Relaxed structures from a DFT study of interstitial H in amorphous In-Ga-Zn oxide (In:Ga:Zn = 3:1:2)

They can include metastable forms and reference structures, such as a clean host or a free molecule. Learned potentials proposed many of the starting structures, and made any amorphous part.

A periodic cell (Ga12HIn36O96Zn24, charge +1), relaxed in r2SCAN:
169
Lattice="13.0138 0 0 0 13.0138 0 0 0 13.0138" pbc="T T T"
O 2.217 0.909 0.02
O 12.197 2.84 0.038
In 8.539 4.431 0.258
O 10.772 0.076 0.391
O 3.256 3.397 0.402
O 7.604 0.015 0.502
In 5.291 4.359 0.451
O 4.666 9.624 0.534
O 1.958 8.197 0.696
Zn 10.105 9.022 0.68
O 4.713 12.775 0.74
In 1.408 10.13 1.04
O 6.912 3.168 1.248
Zn 12.059 11.888 1.246
O 9.513 10.774 1.275
Ga 9.244 12.628 1.268
O 12.403 5.113 1.399
In 1.058 6.455 1.37
Zn 10.768 6.138 1.504
Zn 2.982 0.082 1.619
O 7.414 8.346 1.671
Ga 12.345 3.288 1.823
O 4.665 7.121 1.753
Zn 6.195 12.685 1.941
O 9.072 5.25 2.152
O 12.547 10.17 2.191
O 10.295 7.844 2.304
In 5.464 8.979 2.278
O 2.581 11.279 2.313
In 2.708 3.332 2.407
Zn 8.236 10.072 2.442
O 4.788 4.276 2.638
O 2.408 5.393 2.571
O 0.781 2.664 2.675
O 10.844 2.747 2.729
O 6.471 10.906 2.729
O 12.634 12.9 2.831
O 9.247 0.141 3.037
O 3.109 1.327 3.151
Ga 4.627 6.062 3.245
O 0.314 7.053 3.237
In 8.327 7.165 3.175
In 6.28 2.996 3.319
O 6.176 0.834 3.515
In 12.022 8.583 3.465
In 11.082 0.931 3.745
Zn 1.105 0.997 3.704
In 9.691 4.073 3.866
O 6.331 6.552 4.012
O 4.57 9.314 4.138
Zn 12.878 11.385 4.117
O 8.205 9.208 4.216
In 2.872 10.696 4.317
O 8.014 2.955 4.373
In 1.593 5.984 4.478
O 0.835 9.679 4.508
In 8.063 0.76 4.706
O 8.94 5.898 4.737
In 4.388 0.807 4.813
O 3.653 6.449 4.774
In 6.383 10.553 4.81
O 1.595 12.307 4.907
O 11.444 4.654 5.007
O 11.168 11.659 5.124
O 12.752 1.383 5.226
O 5.027 2.804 5.229
O 1.558 4.08 5.255
O 10.943 8.355 5.254
In 9.705 10.158 5.438
O 4.603 11.776 5.38
O 9.916 1.47 5.585
Zn 7.151 5.853 5.606
O 8.031 11.642 5.561
In 4.381 8.042 5.875
In 12.738 3.334 6.026
Zn 3.211 3.385 5.951
In 10.496 6.29 6.025
O 2.856 1.447 6.156
O 1.163 7.217 6.204
Ga 1.046 9.067 6.206
O 2.889 9.611 6.357
Ga 1.588 0.186 6.542
O 6.924 0.851 6.489
O 6.053 9.383 6.58
In 11.291 0.2 6.654
O 6.585 4.601 6.948
In 6.14 2.602 7.134
O 7.969 6.861 7.14
Zn 9.696 2.635 7.284
O 9.877 4.606 7.374
O 9.224 9.501 7.397
In 4.315 10.95 7.424
Ga 7.559 8.59 7.452
O 12.8 9.498 7.453
O 0.105 12.67 7.516
In 7.692 12.259 7.603
O 11.616 2.128 7.726
O 3.607 4.17 7.665
Ga 0.428 6.467 7.687
O 11.617 6.837 7.734
O 0.113 4.624 7.755
O 4.588 7.233 7.767
Zn 5.023 5.406 7.885
O 2.885 12.477 7.875
O 9.687 12.577 7.873
Zn 11.019 8.695 7.963
O 1.399 2.167 8.493
In 8.032 5.109 8.505
O 8.163 2.819 8.601
O 5.927 11.721 8.57
H 2.422 12.064 8.719
Zn 3.145 1.365 8.795
O 5.045 1.906 8.769
In 0.029 11.023 8.783
In 1.954 4.178 8.879
In 11.218 4.947 9.012
O 1.708 6.398 9.043
Zn 3.356 7.596 9.118
Ga 12.726 1.961 9.249
O 3.82 9.748 9.192
O 7.229 8.805 9.251
O 6.059 4.979 9.603
O 1.742 11.49 9.797
Zn 10.066 12.417 9.758
Zn 5.386 0.192 9.949
O 9.412 5.687 9.921
O 10.721 8.685 9.908
Zn 5.054 3.346 10.123
O 11.544 11.297 10.127
O 12.104 3.444 10.241
In 5.65 9.675 10.201
O 10.072 1.223 10.321
Ga 8.435 2.066 10.282
O 0.661 9.124 10.343
In 8.895 9.487 10.255
O 8.514 11.434 10.417
O 12.182 6.174 10.538
O 3.007 3.486 10.601
Ga 2.398 9.851 10.569
O 3.516 0.647 10.67
O 12.929 0.789 10.677
O 7.067 0.876 10.724
Zn 0.912 7.172 10.821
O 2.92 8.031 10.952
Zn 5.886 6.158 11.06
In 10.365 7.034 11.269
O 5.648 11.383 11.371
In 12.095 9.853 11.48
In 1.531 12.693 11.524
O 5.771 8.04 11.562
Zn 7.421 12.222 11.734
In 11.333 1.401 11.919
O 5.284 2.674 11.977
O 8.546 2.833 11.97
Zn 2.657 4.729 12.037
Ga 3.481 1.966 12.082
In 12.29 4.668 12.066
O 8.874 8.404 12.092
O 4.279 5.755 12.22
O 2.736 10.855 12.162
O 1.116 5.773 12.328
Zn 6.953 1.821 12.71
O 10.332 5.455 12.684
O 6.96 5.689 12.739
O 11.595 8.298 12.693
O 0.164 11.293 12.718
In 3.887 7.767 12.83
Ga 4.453 11.26 12.79
Zn 7.244 7.675 12.869

A periodic cell (Ga12HIn36O96Zn24, charge +1), relaxed in HSE06:
169
Lattice="13.0138 0 0 0 13.0138 0 0 0 13.0138" pbc="T T T"
O 12.137 2.86 0.022
In 8.538 4.408 0.279
O 10.798 0.079 0.442
O 3.269 3.349 0.39
O 7.607 0.033 0.536
In 5.282 4.307 0.454
O 4.672 9.596 0.501
O 1.945 8.172 0.666
Zn 10.106 9.038 0.688
O 4.72 12.736 0.729
In 1.4 10.104 1.023
O 6.903 3.155 1.254
O 9.529 10.777 1.343
Zn 12.064 11.857 1.272
Ga 9.251 12.621 1.271
O 12.391 5.126 1.384
In 1.055 6.435 1.356
Zn 10.745 6.14 1.485
Zn 2.987 0.045 1.598
O 7.383 8.337 1.718
Ga 12.329 3.305 1.804
O 4.65 7.144 1.777
Zn 6.198 12.688 1.942
O 9.063 5.257 2.163
O 12.564 10.131 2.166
O 10.294 7.841 2.302
In 5.436 9.004 2.273
O 2.578 11.238 2.299
In 2.69 3.315 2.377
O 2.374 5.353 2.543
Zn 8.21 10.065 2.45
O 0.771 2.639 2.606
O 4.785 4.281 2.627
O 10.849 2.78 2.747
O 6.452 10.904 2.736
O 12.6 12.875 2.873
O 9.27 0.172 3.034
O 3.091 1.318 3.119
Ga 4.685 6.065 3.249
O 0.349 7.061 3.223
In 8.337 7.178 3.203
In 6.27 3.002 3.311
In 12.042 8.571 3.435
O 6.16 0.853 3.506
Zn 1.081 0.999 3.684
In 11.085 0.972 3.751
In 9.679 4.102 3.866
O 6.372 6.508 4.011
O 4.568 9.328 4.139
O 8.2 9.211 4.229
Zn 12.857 11.398 4.183
O 8.018 2.97 4.325
In 2.861 10.699 4.312
In 1.627 5.989 4.45
O 0.826 9.693 4.516
In 8.071 0.793 4.656
O 3.669 6.481 4.739
In 4.358 0.812 4.772
O 8.966 5.938 4.777
In 6.371 10.566 4.809
O 1.6 12.31 4.894
O 11.446 4.64 4.993
O 12.745 1.406 5.213
O 4.994 2.803 5.192
O 1.544 4.092 5.223
O 10.971 8.338 5.205
O 11.152 11.627 5.196
In 9.704 10.129 5.425
O 4.593 11.797 5.36
O 8.017 11.663 5.524
O 9.914 1.46 5.593
Zn 7.173 5.878 5.645
Zn 3.182 3.389 5.947
In 4.358 8.069 5.872
In 12.745 3.338 6.014
In 10.589 6.295 5.982
O 2.847 1.448 6.129
O 1.181 7.211 6.191
Ga 1.047 9.057 6.197
O 2.885 9.627 6.345
O 6.974 0.946 6.434
Ga 1.582 0.196 6.517
O 6.028 9.422 6.584
In 11.24 0.192 6.684
O 6.594 4.572 6.947
In 6.069 2.617 7.08
Zn 9.708 2.672 7.297
O 7.762 6.877 7.255
O 9.233 9.431 7.332
O 9.886 4.653 7.361
In 4.343 10.971 7.418
Ga 7.532 8.639 7.488
O 12.827 9.464 7.477
In 7.672 12.344 7.508
O 0.092 12.673 7.46
O 3.593 4.209 7.64
O 11.612 2.114 7.725
O 0.124 4.63 7.725
Ga 0.442 6.465 7.671
O 11.637 6.85 7.722
O 4.547 7.238 7.74
Zn 5.045 5.423 7.871
O 2.874 12.475 7.855
O 9.643 12.548 7.937
Zn 11 8.697 8.015
O 1.39 2.176 8.492
In 8.03 5.094 8.515
O 5.931 11.858 8.48
O 8.225 2.848 8.646
O 5.03 1.935 8.73
In 0.068 11.044 8.715
H 2.433 12.065 8.689
Zn 3.128 1.358 8.804
In 1.955 4.176 8.86
In 11.211 4.987 9.001
O 1.687 6.391 9.053
Zn 3.308 7.589 9.084
O 3.824 9.776 9.166
Ga 12.715 1.988 9.256
O 7.225 9.078 9.253
O 6.049 4.973 9.596
O 1.738 11.475 9.789
Zn 10.066 12.386 9.818
Zn 5.42 0.231 9.889
O 9.412 5.717 9.902
O 10.645 8.721 9.933
Zn 5.042 3.344 10.109
O 11.631 11.321 10.068
O 12.132 3.501 10.199
O 10.123 1.223 10.347
Ga 8.482 2.054 10.297
In 5.543 9.546 10.285
O 0.686 9.084 10.395
In 8.836 9.498 10.416
O 12.152 6.191 10.547
O 3.549 0.637 10.644
O 3.007 3.487 10.576
Ga 2.397 9.847 10.565
O 7.122 0.826 10.682
O 12.963 0.832 10.695
Zn 0.891 7.158 10.837
O 3.018 8.064 10.936
O 8.89 11.389 10.985
Zn 5.886 6.081 11.102
In 10.353 7.04 11.275
In 12.089 9.879 11.432
O 5.679 11.305 11.359
In 1.519 12.665 11.514
O 5.806 7.961 11.587
Zn 7.395 12.206 11.757
In 11.366 1.344 11.951
O 5.293 2.643 11.961
O 8.528 2.833 11.977
Zn 2.652 4.691 12.042
In 12.26 4.667 12.044
Ga 3.5 1.927 12.064
O 2.746 10.852 12.145
O 8.851 8.321 12.154
O 1.105 5.742 12.314
O 4.267 5.725 12.262
Zn 6.97 1.809 12.711
O 10.309 5.446 12.675
O 11.569 8.351 12.654
O 0.171 11.286 12.715
O 6.945 5.633 12.775
In 3.881 7.732 12.848
Ga 4.464 11.238 12.765
Zn 7.232 7.605 12.945
O 2.237 0.87 13

A periodic cell (Ga12HIn36O96Zn24, charge +1), relaxed in r2SCAN:
169
Lattice="13.0138 0 0 0 13.0138 0 0 0 13.0138" pbc="T T T"
O 12.112 2.788 0.053
O 2.158 0.745 0.222
O 10.733 0.106 0.346
In 8.629 4.311 0.266
O 3.42 3.139 0.432
O 4.844 9.587 0.42
O 7.57 12.958 0.444
In 5.394 4.238 0.451
O 1.991 8.099 0.586
O 4.677 12.883 0.6
Zn 10.242 9.067 0.67
In 1.357 10.043 0.921
Zn 11.998 11.855 1.151
Ga 9.23 12.603 1.213
O 7.037 3.079 1.261
In 1.104 6.383 1.339
O 9.599 10.774 1.349
O 12.421 5.091 1.385
Zn 10.78 6.118 1.506
O 7.403 8.326 1.722
Ga 12.334 3.265 1.822
O 4.691 7.134 1.771
Zn 2.902 12.886 1.763
Zn 6.191 12.727 1.888
O 12.57 10.159 2.144
O 9.097 5.232 2.173
O 10.34 7.832 2.28
In 5.459 9.018 2.259
O 2.673 11.052 2.253
In 2.787 3.284 2.42
Zn 8.222 10.079 2.397
O 0.837 2.675 2.567
O 4.862 4.291 2.595
O 2.449 5.332 2.557
O 6.458 10.954 2.684
O 10.905 2.757 2.849
O 12.555 12.891 2.751
O 9.209 0.187 2.974
O 3.146 1.277 3.141
O 0.399 7.068 3.184
In 8.365 7.193 3.206
In 6.332 3.03 3.332
Ga 4.681 6.067 3.256
O 6.16 0.874 3.447
In 12.064 8.562 3.427
Zn 1.053 0.995 3.505
In 11.053 0.873 3.776
In 9.712 4.125 3.912
O 6.362 6.539 4.036
Zn 12.831 11.373 4.034
O 4.605 9.312 4.121
O 8.212 9.241 4.181
In 2.849 10.652 4.3
O 8.043 2.981 4.407
In 1.626 6.007 4.468
O 0.776 9.683 4.499
In 8.028 0.767 4.642
O 1.546 12.323 4.687
In 4.422 0.814 4.826
O 8.956 5.969 4.798
O 3.677 6.475 4.763
In 6.356 10.565 4.788
O 11.442 4.732 5.045
O 11.11 11.727 5.093
O 12.917 1.439 5.17
O 4.996 2.855 5.155
O 10.982 8.392 5.2
O 1.522 4.125 5.28
O 4.546 11.781 5.327
In 9.693 10.159 5.395
O 7.989 11.698 5.516
O 9.883 1.456 5.584
Zn 7.168 5.935 5.674
Zn 3.215 3.439 5.821
In 4.473 8.057 5.881
In 12.696 3.363 6.02
In 10.527 6.404 6.065
Ga 1.328 0.338 6.224
O 2.837 1.492 6.164
O 1.107 7.2 6.198
Ga 1.038 9.047 6.178
O 6.732 0.908 6.329
O 2.885 9.562 6.258
O 6.136 9.354 6.513
In 11.005 0.133 6.77
O 6.578 4.622 6.958
In 6.053 2.655 7.116
Zn 9.661 2.726 7.238
O 7.865 6.899 7.281
O 9.29 9.48 7.33
O 9.839 4.684 7.374
In 4.013 11.095 7.412
O 12.918 12.919 7.386
O 3.634 4.224 7.537
Ga 7.596 8.675 7.498
O 12.973 9.557 7.543
In 7.442 12.338 7.506
O 2.404 12.391 7.603
O 11.557 2.217 7.67
Ga 0.345 6.571 7.726
O 0.04 4.712 7.756
O 11.565 6.984 7.811
O 4.593 7.261 7.797
Zn 5.035 5.443 7.933
O 9.411 12.533 7.958
Zn 11.101 8.955 8.114
Zn 3.038 1.208 8.243
O 5.664 11.917 8.417
In 8.007 5.103 8.54
In 0.466 11.335 8.509
O 1.375 2.253 8.572
O 8.128 2.796 8.55
O 4.869 1.866 8.677
In 1.947 4.268 8.658
In 11.166 4.952 9.022
O 1.688 6.454 9.048
Zn 3.202 7.726 8.987
O 3.68 9.784 9.044
Ga 12.66 1.963 9.212
O 7.16 9.197 9.228
O 6.02 4.82 9.625
O 11.703 11.138 9.615
Zn 10.13 12.211 9.754
Zn 5.216 0.169 9.909
O 9.375 5.667 9.978
O 10.571 8.704 9.978
O 1.708 11.442 10.053
O 10.092 1.093 10.154
Ga 8.455 1.921 10.169
Zn 5.095 3.132 10.165
O 11.954 3.391 10.25
In 5.377 9.38 10.263
O 2.998 3.583 10.444
O 7.065 0.732 10.512
H 2.727 2.642 10.454
In 8.72 9.424 10.52
O 12.161 6.109 10.56
O 0.826 8.876 10.557
O 12.867 0.804 10.663
Ga 2.403 9.852 10.662
O 3.514 0.709 10.853
Zn 0.861 7.018 10.915
O 3.432 8.246 10.914
Zn 5.926 5.993 11.088
O 8.982 11.337 11.062
In 12.123 9.871 11.207
In 10.388 7.025 11.31
O 5.603 11.267 11.261
O 5.986 7.842 11.576
Zn 7.366 12.138 11.604
In 1.446 12.746 11.595
In 11.189 1.441 11.846
O 8.7 2.674 11.915
O 5.424 2.517 12.013
In 12.27 4.585 12.061
Zn 2.717 4.484 12.175
O 1.179 5.589 12.296
O 4.286 5.619 12.267
O 8.905 8.272 12.253
O 2.725 10.816 12.304
Ga 3.835 1.431 12.553
O 11.661 8.377 12.594
O 0.076 11.249 12.633
Zn 7.118 1.742 12.712
O 10.349 5.404 12.696
Ga 4.47 11.225 12.743
O 7.015 5.53 12.761
In 3.975 7.673 12.854
Zn 7.296 7.505 12.997

A periodic cell (Ga12HIn36O96Zn24, charge +1), relaxed in HSE06:
169
Lattice="13.0138 0 0 0 13.0138 0 0 0 13.0138" pbc="T T T"
O 12.073 2.82 0.039
O 2.171 0.736 0.189
In 8.608 4.333 0.275
O 10.75 0.085 0.379
O 3.41 3.138 0.42
O 4.819 9.589 0.446
In 5.377 4.236 0.457
O 7.579 12.967 0.461
O 1.985 8.094 0.589
O 4.682 12.875 0.597
Zn 10.208 9.065 0.667
In 1.371 10.036 0.927
Zn 12.014 11.829 1.18
Ga 9.232 12.599 1.229
O 7.005 3.092 1.267
In 1.094 6.381 1.33
O 12.407 5.108 1.375
O 9.576 10.773 1.359
Zn 10.763 6.128 1.492
O 7.394 8.319 1.738
Zn 2.906 12.881 1.736
Ga 12.321 3.287 1.806
O 4.685 7.147 1.783
Zn 6.195 12.717 1.896
O 12.588 10.137 2.15
O 9.095 5.234 2.171
O 10.334 7.837 2.282
In 5.455 9.02 2.268
O 2.655 11.055 2.261
In 2.756 3.284 2.385
Zn 8.208 10.072 2.414
O 0.819 2.663 2.525
O 2.416 5.314 2.533
O 4.848 4.286 2.601
O 6.449 10.945 2.705
O 10.901 2.771 2.836
O 12.53 12.884 2.788
O 9.208 0.196 2.983
O 3.117 1.284 3.114
O 0.407 7.071 3.178
In 8.367 7.194 3.216
In 6.311 3.008 3.319
Ga 4.724 6.067 3.254
In 12.071 8.555 3.42
O 6.144 0.863 3.465
Zn 1.03 1.007 3.512
In 11.041 0.903 3.762
In 9.695 4.12 3.896
O 6.396 6.498 4.028
O 4.597 9.326 4.123
Zn 12.818 11.377 4.074
O 8.216 9.233 4.19
In 2.841 10.654 4.301
O 8.038 2.972 4.357
In 1.653 6.019 4.444
O 0.777 9.691 4.513
In 8.035 0.777 4.645
O 3.691 6.498 4.731
O 1.559 12.324 4.686
In 4.36 0.802 4.78
O 8.975 5.97 4.798
In 6.343 10.572 4.803
O 11.432 4.692 5.029
O 4.974 2.813 5.14
O 11.088 11.676 5.119
O 12.927 1.446 5.178
O 10.991 8.364 5.184
O 1.517 4.142 5.25
O 4.54 11.796 5.331
In 9.685 10.126 5.402
O 7.967 11.695 5.522
O 9.908 1.448 5.568
Zn 7.189 5.903 5.681
Zn 3.188 3.427 5.823
In 4.444 8.075 5.88
In 12.707 3.36 6.007
In 10.576 6.369 6.025
Ga 1.336 0.318 6.229
O 2.827 1.484 6.158
O 1.13 7.209 6.182
Ga 1.038 9.055 6.187
O 2.883 9.583 6.264
O 6.866 0.974 6.383
O 6.125 9.336 6.499
In 11.007 0.117 6.75
O 6.59 4.575 6.961
In 5.987 2.646 7.076
Zn 9.694 2.724 7.289
O 7.766 6.869 7.317
O 9.273 9.424 7.313
O 12.915 12.845 7.331
O 9.861 4.696 7.369
In 4.016 11.109 7.429
O 3.64 4.224 7.523
Ga 7.567 8.65 7.5
In 7.472 12.354 7.5
O 12.972 9.549 7.556
O 2.417 12.398 7.614
O 11.581 2.181 7.673
O 0.066 4.7 7.73
Ga 0.376 6.551 7.696
O 11.596 6.956 7.772
O 4.545 7.241 7.762
Zn 5.059 5.443 7.919
O 9.436 12.524 7.963
Zn 11.093 8.896 8.091
Zn 3.031 1.201 8.262
O 5.687 11.945 8.387
In 8.015 5.082 8.546
In 0.439 11.324 8.526
O 1.384 2.264 8.588
O 8.21 2.837 8.628
In 1.962 4.268 8.645
O 4.871 1.879 8.668
In 11.169 4.995 9.012
O 1.689 6.441 9.038
Zn 3.211 7.722 8.998
O 3.712 9.791 9.056
Ga 12.668 2.004 9.229
O 7.156 9.186 9.232
O 6.018 4.841 9.626
O 11.734 11.188 9.696
Zn 10.13 12.224 9.77
Zn 5.257 0.191 9.896
O 9.384 5.711 9.947
O 10.578 8.72 9.962
O 1.711 11.432 10.039
O 10.108 1.095 10.237
Ga 8.486 1.949 10.226
Zn 5.1 3.148 10.158
O 11.975 3.446 10.219
In 5.389 9.379 10.28
H 2.716 2.666 10.444
O 2.993 3.6 10.434
O 7.083 0.759 10.549
In 8.732 9.427 10.489
O 12.143 6.133 10.562
O 0.836 8.878 10.57
O 12.911 0.847 10.681
Ga 2.413 9.85 10.66
O 3.539 0.703 10.835
Zn 0.855 7.012 10.899
O 3.434 8.245 10.916
O 8.963 11.326 11.04
Zn 5.915 5.99 11.111
In 12.142 9.87 11.219
In 10.376 7.044 11.3
O 5.625 11.244 11.277
O 5.963 7.848 11.59
Zn 7.375 12.148 11.618
In 1.466 12.728 11.581
In 11.254 1.382 11.888
O 5.407 2.529 12.012
O 8.665 2.715 11.95
In 12.238 4.603 12.045
Zn 2.708 4.493 12.168
O 8.886 8.281 12.221
O 1.154 5.58 12.294
O 4.275 5.627 12.294
O 2.738 10.814 12.292
Ga 3.837 1.432 12.531
O 11.626 8.4 12.579
Zn 7.106 1.754 12.722
O 10.326 5.425 12.684
O 0.103 11.244 12.652
Ga 4.478 11.22 12.738
O 6.996 5.536 12.782
In 3.97 7.681 12.863
Zn 7.287 7.521 12.996

A periodic cell (Ga12HIn36O96Zn24, charge +1), relaxed in r2SCAN:
169
Lattice="13.0138 0 0 0 13.0138 0 0 0 13.0138" pbc="T T T"
O 2.335 0.901 0.03
H 4.877 0.245 0.082
O 12.126 2.755 0.076
O 3.291 3.459 0.331
In 8.592 4.336 0.26
O 10.729 0.117 0.377
In 5.346 4.319 0.397
O 5.005 9.379 0.408
O 7.564 12.991 0.476
O 1.934 8.117 0.721
Zn 10.347 9.076 0.704
O 4.766 12.555 0.738
In 1.308 10.072 0.947
O 6.969 3.105 1.195
Zn 11.973 11.862 1.195
Ga 9.232 12.609 1.247
O 12.411 5.047 1.428
In 1.077 6.347 1.436
O 9.619 10.778 1.376
Zn 10.773 6.083 1.526
Zn 2.885 12.985 1.63
O 7.412 8.258 1.736
O 4.634 7.047 1.8
Ga 12.323 3.218 1.854
Zn 6.362 12.657 2.011
O 12.521 10.133 2.123
O 9.09 5.196 2.202
O 2.611 11.163 2.219
In 2.777 3.289 2.345
O 10.371 7.802 2.29
In 5.498 8.87 2.332
Zn 8.259 10.002 2.385
O 0.85 2.626 2.55
O 4.847 4.246 2.574
O 2.452 5.325 2.644
O 6.478 10.853 2.685
O 12.557 12.875 2.796
O 10.902 2.723 2.892
O 9.191 0.171 3.018
O 3.164 1.284 3.058
In 8.391 7.136 3.219
In 6.332 3.005 3.307
Ga 4.651 5.994 3.303
O 0.392 7.017 3.277
In 12.089 8.547 3.425
O 6.165 0.847 3.488
Zn 1.07 0.992 3.565
In 11.051 0.848 3.839
In 9.717 4.1 3.957
O 6.366 6.487 4.018
O 4.546 9.305 4.104
Zn 12.829 11.396 4.116
O 8.243 9.178 4.167
In 2.827 10.684 4.263
O 8.037 2.95 4.396
O 0.764 9.688 4.497
In 1.643 5.975 4.559
In 8.026 0.743 4.713
In 4.361 0.822 4.798
O 3.701 6.449 4.832
In 6.338 10.554 4.776
O 1.541 12.338 4.753
O 8.97 5.958 4.853
O 11.458 4.691 5.086
O 11.096 11.731 5.12
O 12.918 1.444 5.204
O 5.009 2.828 5.169
O 11.044 8.361 5.195
O 4.533 11.785 5.305
O 1.532 4.1 5.353
In 9.725 10.116 5.354
O 7.989 11.627 5.532
O 9.876 1.436 5.635
Zn 7.156 5.93 5.693
In 4.423 8.085 5.916
Zn 3.214 3.396 5.954
O 2.84 1.473 6.139
In 12.722 3.344 6.103
In 10.599 6.397 6.065
Ga 1.013 9.048 6.19
O 2.852 9.604 6.235
Ga 1.321 0.389 6.301
O 1.155 7.202 6.275
O 6.823 0.839 6.436
O 6.133 9.322 6.453
In 10.942 0.093 6.849
O 6.581 4.581 6.956
In 6.071 2.602 7.104
O 9.369 9.331 7.227
Zn 9.645 2.739 7.255
O 9.831 4.7 7.387
O 7.705 6.9 7.358
Ga 7.626 8.696 7.442
In 3.931 11.157 7.378
O 12.87 12.911 7.412
O 3.614 4.268 7.631
O 12.951 9.563 7.557
In 7.419 12.146 7.551
O 11.517 2.209 7.713
O 2.345 12.428 7.681
Ga 0.406 6.52 7.795
O 11.619 6.95 7.839
O 4.593 7.307 7.839
O 0.079 4.675 7.855
Zn 5.056 5.482 7.887
O 9.382 12.408 8.018
Zn 11.09 8.905 8.162
O 5.577 11.919 8.432
O 1.315 2.205 8.499
In 0.449 11.333 8.528
O 8.148 2.799 8.594
In 7.998 5.103 8.558
Zn 2.961 1.108 8.659
O 4.899 1.911 8.694
In 1.977 4.164 8.833
In 11.155 4.93 9.042
O 7.274 9.7 8.973
O 3.627 9.786 8.99
Zn 3.215 7.678 9.072
Ga 12.635 1.944 9.229
O 1.713 6.422 9.159
O 6.038 4.939 9.616
O 11.708 11.135 9.662
Zn 10.048 12.085 9.831
Zn 5.286 0.253 9.881
Zn 5.029 3.316 10.047
O 9.374 5.671 9.996
O 10.483 8.7 10.009
In 5.457 9.512 10.007
O 1.687 11.406 10.089
O 10.049 0.993 10.213
Ga 8.464 1.913 10.192
O 11.909 3.352 10.294
O 3.435 0.674 10.621
O 7.061 0.743 10.642
O 3.004 3.521 10.6
O 12.146 6.065 10.583
O 0.886 8.876 10.601
In 8.539 9.258 10.597
O 12.877 0.797 10.681
Ga 2.464 9.845 10.65
Zn 6.043 6.198 11.026
Zn 0.766 7.046 10.952
O 3.66 8.34 10.953
O 6.608 8.063 11.099
O 8.957 11.18 11.149
In 12.127 9.869 11.215
In 10.405 7.016 11.334
O 5.629 11.25 11.273
In 1.447 12.729 11.598
Zn 7.412 12.101 11.651
In 11.194 1.423 11.852
O 5.3 2.583 11.94
O 8.664 2.709 11.91
Ga 3.407 2.061 11.951
Zn 2.739 4.825 11.985
In 12.267 4.559 12.101
O 4.389 5.825 12.156
O 2.764 10.747 12.343
O 1.122 5.702 12.367
O 9.031 8.247 12.395
Zn 7.042 1.782 12.639
O 11.762 8.372 12.596
O 10.351 5.381 12.72
O 7.002 5.607 12.749
Ga 4.535 10.966 12.718
O 0.095 11.304 12.663
Zn 7.331 7.563 12.965
In 3.817 7.689 12.951
